Relaxed structures: ZnO/Mg0.125Cd0.25Zn0.625O on ZnO(0001)

Each layer is strained to the substrate's lattice, and an alloy is one quasirandom cell.

A superlattice of the two layers (Cd6Mg4O48Zn38), relaxed in r2SCAN:
96
Lattice="6.456 0 0 -3.228 5.5911 0 0 0 32.174" pbc="T T T"
O 4.878 0.93 0.544
O 0.034 3.697 0.608
O 3.241 3.703 0.605
O 1.641 0.913 0.889
Zn -0.017 1.863 1.345
Zn 3.304 1.861 1.322
Zn -1.588 4.589 1.317
Zn 1.638 4.663 1.261
O 1.641 4.663 3.234
O 0.01 1.865 3.301
O 3.275 1.865 3.286
O -1.587 4.633 3.283
Zn 1.645 0.922 3.888
Zn 4.868 0.916 3.948
Zn 0.038 3.732 3.929
Zn 3.243 3.729 3.925
O 1.64 0.941 5.866
O 4.867 0.936 5.907
O 0.031 3.74 5.892
O 3.249 3.741 5.888
Zn 0.033 1.873 6.531
Zn 3.247 1.875 6.532
Zn -1.588 4.674 6.528
Zn 1.64 4.666 6.556
O 0.016 1.884 8.497
O 3.235 1.884 8.499
O -1.602 4.681 8.495
O 1.626 4.676 8.517
Zn 4.854 0.957 9.14
Zn 1.625 0.951 9.155
Zn 0.005 3.746 9.152
Zn 3.246 3.746 9.152
O 1.61 0.953 11.122
O 4.84 0.96 11.103
O -0.009 3.748 11.119
O 3.233 3.751 11.118
Zn 1.611 4.688 11.741
Zn -0.008 1.885 11.771
Zn 3.229 1.885 11.761
Zn -1.616 4.684 11.785
O -0.026 1.878 13.736
O 3.226 1.879 13.725
O 1.599 4.695 13.701
O -1.626 4.684 13.757
Zn 4.821 0.942 14.409
Zn 1.605 0.97 14.377
Zn 3.193 3.747 14.361
Zn 0.008 3.751 14.368
O 1.581 1.08 16.333
O 0.09 3.686 16.317
O 3.079 3.692 16.31
O 4.831 0.935 16.389
Mg -0.033 1.891 17.009
Zn 3.22 1.881 17.017
Cd -1.641 4.674 17.113
Zn 1.582 4.676 17.086
O 3.313 1.939 18.986
O -0.127 1.959 18.958
O 1.572 4.652 19.097
O -1.639 4.554 19.262
Zn 4.839 0.947 19.717
Mg -0.016 3.708 19.794
Zn 3.173 3.718 19.813
Cd 1.573 1.01 19.875
O 4.848 0.919 21.721
O -0.016 3.669 21.756
O 3.222 3.691 21.801
O 1.591 0.892 22.026
Zn 1.586 4.639 22.384
Zn 3.255 1.832 22.473
Zn -0.043 1.851 22.534
Zn -1.603 4.585 22.514
O 1.486 4.587 24.318
O 3.159 1.778 24.405
O 0.045 1.884 24.497
O -1.528 4.674 24.501
Zn 1.606 0.919 25.161
Zn 0.009 3.7 25.201
Cd 3.177 3.712 25.313
Cd 4.819 0.856 25.386
O 1.613 1.071 27.177
O 0.134 3.67 27.187
O 3.112 3.684 27.473
O 4.856 0.918 27.554
Mg 0.033 1.894 27.982
Zn 3.199 1.842 28.061
Zn 1.568 4.637 28.146
Cd -1.549 4.699 28.071
O -0.07 1.973 29.947
O 3.318 1.915 30.023
O 1.585 4.65 30.134
O -1.602 4.548 30.229
Zn 4.88 0.954 30.704
Mg 0.01 3.708 30.822
Zn 3.203 3.715 30.789
Cd 1.585 0.985 30.914

A superlattice of the two layers (Cd5Mg3O48Zn40), relaxed in r2SCAN:
96
Lattice="6.456 0 0 -3.228 5.5911 0 0 0 32.174" pbc="T T T"
O 3.274 1.848 0.6
O 0.007 1.851 0.624
O -1.591 4.615 0.597
O 1.638 4.645 0.555
Zn 1.644 0.905 1.205
Zn 4.866 0.898 1.272
Zn 0.035 3.718 1.259
Zn 3.24 3.709 1.251
O 1.638 0.915 3.187
O 4.865 0.909 3.234
O 0.03 3.716 3.225
O 3.247 3.712 3.219
Zn 0.031 1.846 3.862
Zn 3.244 1.845 3.865
Zn -1.592 4.649 3.861
Zn 1.641 4.641 3.895
O 0.012 1.861 5.835
O 3.234 1.86 5.837
O -1.605 4.658 5.834
O 1.625 4.657 5.86
Zn 1.622 0.929 6.498
Zn 4.851 0.937 6.495
Zn 0.003 3.723 6.496
Zn 3.243 3.723 6.498
O 1.606 0.944 8.469
O 4.835 0.951 8.466
O -0.012 3.738 8.467
O 3.225 3.738 8.468
Zn -0.007 1.877 9.131
Zn 3.218 1.876 9.129
Zn -1.623 4.674 9.131
Zn 1.605 4.674 9.105
O -0.019 1.88 11.102
O 3.204 1.879 11.099
O -1.636 4.68 11.102
O 1.592 4.677 11.073
Zn 4.819 0.941 11.741
Zn -0.015 3.75 11.744
Zn 3.198 3.748 11.74
Zn 1.593 0.951 11.768
O 1.593 0.948 13.743
O 4.816 0.927 13.71
O 3.187 3.748 13.708
O -0.009 3.75 13.713
Zn -0.038 1.881 14.354
Zn 3.221 1.887 14.365
Zn -1.644 4.656 14.359
Zn 1.593 4.673 14.418
O -0.129 1.944 16.307
O 3.313 1.94 16.322
O -1.626 4.543 16.31
O 1.579 4.656 16.411
Zn 4.83 0.941 17.042
Mg -0.037 3.725 17.035
Cd 1.579 0.939 17.123
Zn 3.216 3.75 17.057
O 4.846 0.937 19.035
O -0.038 3.708 19.009
O 3.24 3.728 19.054
O 1.589 0.913 19.282
Zn 3.245 1.866 19.733
Zn 1.586 4.645 19.653
Zn -0.037 1.887 19.798
Zn -1.605 4.617 19.819
O 1.489 4.595 21.593
O 3.157 1.806 21.672
O 0.05 1.908 21.767
O -1.526 4.702 21.802
Zn 1.61 0.953 22.452
Zn 0.012 3.717 22.486
Cd 4.82 0.875 22.647
Cd 3.178 3.731 22.605
O 1.618 1.084 24.47
O 0.138 3.678 24.477
O 4.861 0.923 24.824
O 3.12 3.692 24.766
Mg 0.034 1.901 25.274
Zn 3.211 1.848 25.352
Zn 1.574 4.646 25.435
Cd -1.541 4.71 25.365
O -0.072 1.972 27.244
O 3.321 1.912 27.32
O 1.586 4.651 27.43
O -1.601 4.552 27.526
Zn 4.881 0.953 28.01
Mg 0.01 3.709 28.122
Zn 3.205 3.715 28.085
Cd 1.586 0.988 28.218
O 4.88 0.924 30.03
O 0.033 3.692 30.087
O 3.241 3.699 30.082
O 1.639 0.911 30.367
Zn 1.637 4.655 30.747
Zn -0.018 1.863 30.839
Zn 3.305 1.857 30.804
Zn -1.59 4.585 30.799
